Relaxed surfaces of RuB2 (R-3m)

Miller indices refer to the conventional cell with roughly a = 2.9 Å, c = 32.8 Å. A slab's termination, or an adsorbate's site, needn't be the most stable one. Unless it was free, the lattice is the bulk crystal's, which may come from another functional.

A (10-11) slab (24 B and 12 Ru atoms), relaxed in RPBE:
36
Lattice="2.9305 0 0 -1.4653 11.0342 0 0 0 23.4697" pbc="T T F"
B 0 9.536 7.379
Ru 0 7.32 7.508
B 0 5.125 7.704
B 0 2.238 7.92
B 1.465 8.83 7.994
Ru 1.465 10.983 8.084
B 1.465 5.914 8.214
B 1.465 1.566 8.415
Ru 1.465 3.753 8.542
B 1.465 9.683 9.748
Ru 1.465 7.503 9.934
B 1.465 5.309 10.075
B 1.465 2.372 10.275
Ru 1.465 0.178 10.525
B 0 9.009 10.64
B 0 6.136 10.859
Ru 0 3.926 11.038
B 0 1.74 11.185
B 0 9.878 12.285
Ru 0 7.692 12.432
B 0 5.482 12.611
B 0 2.609 12.829
Ru 0 0.406 12.945
B 1.465 9.246 13.194
B 1.465 6.309 13.395
Ru 1.465 4.115 13.535
B 1.465 1.935 13.722
Ru 1.465 7.865 14.928
B 1.465 10.052 15.055
B 1.465 5.703 15.256
Ru 1.465 0.635 15.386
B 1.465 2.788 15.476
B 0 9.38 15.549
B 0 6.493 15.766
Ru 0 4.298 15.961
B 0 2.082 16.09

A (10-11) slab with H2O added as an adsorbate (72 B, 2 H, 1 O and 36 Ru atoms), relaxed in RPBE with the first 54 atoms held:
111
Lattice="8.7916 0 0 -1.4653 11.0342 0 0 0 23.4697" pbc="T T F"
B 0 9.536 6.129
B 2.931 9.536 6.129
B 5.861 9.536 6.129
Ru 0 7.32 6.258
Ru 2.931 7.32 6.258
Ru 5.861 7.32 6.258
B 0 5.125 6.454
B 2.931 5.125 6.454
B 5.861 5.125 6.454
B 0 2.238 6.67
B 2.931 2.238 6.67
B 5.861 2.238 6.67
B 1.465 8.83 6.744
B 4.396 8.83 6.744
B 7.326 8.83 6.744
Ru 1.465 10.983 6.834
Ru 4.396 10.983 6.834
Ru 7.326 10.983 6.834
B 1.465 5.914 6.964
B 4.396 5.914 6.964
B 7.326 5.914 6.964
B 1.465 1.566 7.165
B 4.396 1.566 7.165
B 7.326 1.566 7.165
Ru 1.465 3.753 7.292
Ru 4.396 3.753 7.292
Ru 7.326 3.753 7.292
B 1.465 9.683 8.498
B 4.396 9.683 8.498
B 7.326 9.683 8.498
Ru 1.465 7.503 8.684
Ru 4.396 7.503 8.684
Ru 7.326 7.503 8.684
B 1.465 5.309 8.825
B 4.396 5.309 8.825
B 7.326 5.309 8.825
B 1.465 2.372 9.025
B 4.396 2.372 9.025
B 7.326 2.372 9.025
Ru 1.465 0.178 9.275
Ru 4.396 0.178 9.275
Ru 7.326 0.178 9.275
B 0 9.009 9.39
B 2.931 9.009 9.39
B 5.861 9.009 9.39
B 0 6.136 9.609
B 2.931 6.136 9.609
B 5.861 6.136 9.609
Ru 0 3.926 9.788
Ru 2.931 3.926 9.788
Ru 5.861 3.926 9.788
B 0 1.74 9.935
B 2.931 1.74 9.935
B 5.861 1.74 9.935
B -0.01 9.877 11.048
B 2.93 9.882 11.027
B 5.872 9.879 11.047
Ru 0.001 7.694 11.178
Ru 2.931 7.696 11.183
Ru 5.862 7.695 11.179
B 0 5.49 11.362
B 2.929 5.485 11.36
B 5.863 5.488 11.362
B -0.002 2.616 11.583
B 2.927 2.605 11.576
B 5.865 2.607 11.576
Ru -0.001 0.428 11.671
Ru 2.919 0.4 11.706
Ru 5.871 0.397 11.709
B 1.469 9.242 11.947
B 4.393 9.238 11.945
B 7.328 9.212 11.917
B 1.465 6.308 12.141
B 4.397 6.307 12.145
B 7.326 6.327 12.15
Ru 1.462 4.111 12.283
Ru 4.394 4.117 12.28
Ru 7.329 4.122 12.284
B 1.454 1.93 12.482
B 4.395 1.938 12.458
B 7.337 1.936 12.484
Ru 1.474 7.869 13.683
Ru 4.389 7.871 13.694
Ru 7.325 7.897 13.674
B 1.491 10.032 13.706
B 4.37 10.038 13.683
B 1.466 5.707 13.985
B 4.392 5.699 13.985
B 7.328 5.73 14.005
Ru 4.392 0.672 14.136
Ru 1.509 0.623 14.159
Ru 7.287 0.62 14.153
B 1.457 2.786 14.227
B 4.396 2.826 14.19
B 7.331 2.785 14.234
B 0.025 9.399 14.345
B 5.834 9.411 14.343
B 0.011 6.509 14.509
B 2.93 6.499 14.523
B 5.849 6.504 14.51
B 2.93 9.388 14.525
B 7.326 10.051 14.599
Ru -0.002 4.314 14.683
Ru 2.923 4.295 14.712
Ru 5.867 4.301 14.703
B -0.001 2.069 14.808
B 2.936 2.077 14.845
B 5.852 2.08 14.847
O 2.972 9.387 16.185
H 3.701 8.772 16.425
H 3.258 10.294 16.45

A (10-11) slab with NH3 added as an adsorbate (72 B, 3 H, 1 N and 36 Ru atoms), relaxed in RPBE with the first 54 atoms held:
112
Lattice="8.7916 0 0 -1.4653 11.0342 0 0 0 23.4697" pbc="T T F"
B 0 9.536 6.129
B 2.931 9.536 6.129
B 5.861 9.536 6.129
Ru 0 7.32 6.258
Ru 2.931 7.32 6.258
Ru 5.861 7.32 6.258
B 0 5.125 6.454
B 2.931 5.125 6.454
B 5.861 5.125 6.454
B 0 2.238 6.67
B 2.931 2.238 6.67
B 5.861 2.238 6.67
B 1.465 8.83 6.744
B 4.396 8.83 6.744
B 7.326 8.83 6.744
Ru 1.465 10.983 6.834
Ru 4.396 10.983 6.834
Ru 7.326 10.983 6.834
B 1.465 5.914 6.964
B 4.396 5.914 6.964
B 7.326 5.914 6.964
B 1.465 1.566 7.165
B 4.396 1.566 7.165
B 7.326 1.566 7.165
Ru 1.465 3.753 7.292
Ru 4.396 3.753 7.292
Ru 7.326 3.753 7.292
B 1.465 9.683 8.498
B 4.396 9.683 8.498
B 7.326 9.683 8.498
Ru 1.465 7.503 8.684
Ru 4.396 7.503 8.684
Ru 7.326 7.503 8.684
B 1.465 5.309 8.825
B 4.396 5.309 8.825
B 7.326 5.309 8.825
B 1.465 2.372 9.025
B 4.396 2.372 9.025
B 7.326 2.372 9.025
Ru 1.465 0.178 9.275
Ru 4.396 0.178 9.275
Ru 7.326 0.178 9.275
B 0 9.009 9.39
B 2.931 9.009 9.39
B 5.861 9.009 9.39
B 0 6.136 9.609
B 2.931 6.136 9.609
B 5.861 6.136 9.609
Ru 0 3.926 9.788
Ru 2.931 3.926 9.788
Ru 5.861 3.926 9.788
B 0 1.74 9.935
B 2.931 1.74 9.935
B 5.861 1.74 9.935
B -0.01 9.877 11.047
B 2.931 9.882 11.028
B 5.87 9.879 11.047
Ru 0 7.694 11.178
Ru 2.931 7.696 11.182
Ru 5.861 7.695 11.179
B 0 5.491 11.362
B 2.929 5.486 11.359
B 5.863 5.489 11.362
B -0.002 2.616 11.584
B 2.928 2.605 11.575
B 5.865 2.608 11.576
Ru 0 0.427 11.673
Ru 2.918 0.398 11.706
Ru 5.871 0.399 11.708
B 1.469 9.24 11.947
B 4.392 9.24 11.949
B 7.327 9.212 11.915
B 1.465 6.31 12.142
B 4.396 6.308 12.144
B 7.325 6.327 12.149
Ru 1.462 4.111 12.282
Ru 4.395 4.117 12.279
Ru 7.329 4.122 12.283
B 1.455 1.931 12.482
B 4.396 1.936 12.459
B 7.336 1.936 12.484
Ru 1.474 7.869 13.688
Ru 4.389 7.87 13.691
Ru 7.325 7.899 13.674
B 1.501 10.032 13.693
B 4.36 10.033 13.696
B 1.466 5.703 13.977
B 4.392 5.699 13.986
B 7.328 5.733 14.005
Ru 4.396 0.682 14.136
Ru 1.514 0.619 14.159
Ru 7.279 0.619 14.154
B 1.457 2.785 14.231
B 4.397 2.831 14.186
B 7.332 2.786 14.231
B 0.029 9.402 14.341
B 5.831 9.408 14.346
B 0.012 6.507 14.512
B 2.93 6.497 14.519
B 5.849 6.508 14.509
B 2.93 9.391 14.574
B 7.327 10.053 14.591
Ru -0.002 4.314 14.681
Ru 2.923 4.296 14.711
Ru 5.867 4.303 14.703
B -0.002 2.068 14.805
B 2.938 2.079 14.849
B 5.854 2.085 14.848
N 2.923 9.409 16.202
H 2.077 9.88 16.547
H 2.948 8.456 16.583
H 3.736 9.928 16.558

A (10-11) slab (72 B and 36 Ru atoms), relaxed in RPBE with the first 54 atoms held:
108
Lattice="8.7916 0 0 -1.4653 11.0342 0 0 0 23.4697" pbc="T T F"
B 0 9.536 6.129
B 2.931 9.536 6.129
B 5.861 9.536 6.129
Ru 0 7.32 6.258
Ru 2.931 7.32 6.258
Ru 5.861 7.32 6.258
B 0 5.125 6.454
B 2.931 5.125 6.454
B 5.861 5.125 6.454
B 0 2.238 6.67
B 2.931 2.238 6.67
B 5.861 2.238 6.67
B 1.465 8.83 6.744
B 4.396 8.83 6.744
B 7.326 8.83 6.744
Ru 1.465 10.983 6.834
Ru 4.396 10.983 6.834
Ru 7.326 10.983 6.834
B 1.465 5.914 6.964
B 4.396 5.914 6.964
B 7.326 5.914 6.964
B 1.465 1.566 7.165
B 4.396 1.566 7.165
B 7.326 1.566 7.165
Ru 1.465 3.753 7.292
Ru 4.396 3.753 7.292
Ru 7.326 3.753 7.292
B 1.465 9.683 8.498
B 4.396 9.683 8.498
B 7.326 9.683 8.498
Ru 1.465 7.503 8.684
Ru 4.396 7.503 8.684
Ru 7.326 7.503 8.684
B 1.465 5.309 8.825
B 4.396 5.309 8.825
B 7.326 5.309 8.825
B 1.465 2.372 9.025
B 4.396 2.372 9.025
B 7.326 2.372 9.025
Ru 1.465 0.178 9.275
Ru 4.396 0.178 9.275
Ru 7.326 0.178 9.275
B 0 9.009 9.39
B 2.931 9.009 9.39
B 5.861 9.009 9.39
B 0 6.136 9.609
B 2.931 6.136 9.609
B 5.861 6.136 9.609
Ru 0 3.926 9.788
Ru 2.931 3.926 9.788
Ru 5.861 3.926 9.788
B 0 1.74 9.935
B 2.931 1.74 9.935
B 5.861 1.74 9.935
B -0.016 9.878 11.047
B 2.931 9.885 11.024
B 5.876 9.879 11.048
Ru -0.002 7.692 11.176
Ru 2.931 7.694 11.184
Ru 5.863 7.693 11.176
B -0.001 5.49 11.363
B 2.93 5.484 11.361
B 5.863 5.486 11.362
B -0.001 2.617 11.583
B 2.928 2.604 11.578
B 5.864 2.607 11.579
Ru 0 0.429 11.666
Ru 2.917 0.4 11.706
Ru 5.873 0.4 11.706
B 1.467 9.238 11.93
B 4.394 9.238 11.932
B 7.327 9.21 11.922
B 1.462 6.308 12.144
B 4.4 6.305 12.146
B 7.325 6.328 12.152
Ru 1.463 4.113 12.284
Ru 4.395 4.113 12.282
Ru 7.329 4.123 12.286
B 1.454 1.931 12.483
B 4.395 1.934 12.467
B 7.337 1.935 12.484
Ru 1.467 7.875 13.681
Ru 4.396 7.873 13.681
Ru 7.325 7.893 13.683
B 1.449 10.048 13.695
B 4.411 10.048 13.704
B 1.464 5.712 13.995
B 4.394 5.703 13.992
B 7.327 5.725 14.006
Ru 4.394 0.635 14.14
Ru 1.493 0.628 14.164
Ru 7.301 0.628 14.162
B 1.458 2.789 14.223
B 4.395 2.803 14.204
B 7.333 2.788 14.23
B 2.93 9.39 14.27
B 0.014 9.403 14.359
B 5.848 9.408 14.361
B 0.009 6.51 14.514
B 2.932 6.493 14.516
B 5.849 6.501 14.511
Ru -0.002 4.316 14.691
Ru 2.925 4.292 14.709
Ru 5.866 4.296 14.703
B 7.327 10.048 14.651
B 0 2.078 14.816
B 2.933 2.072 14.839
B 5.858 2.075 14.837
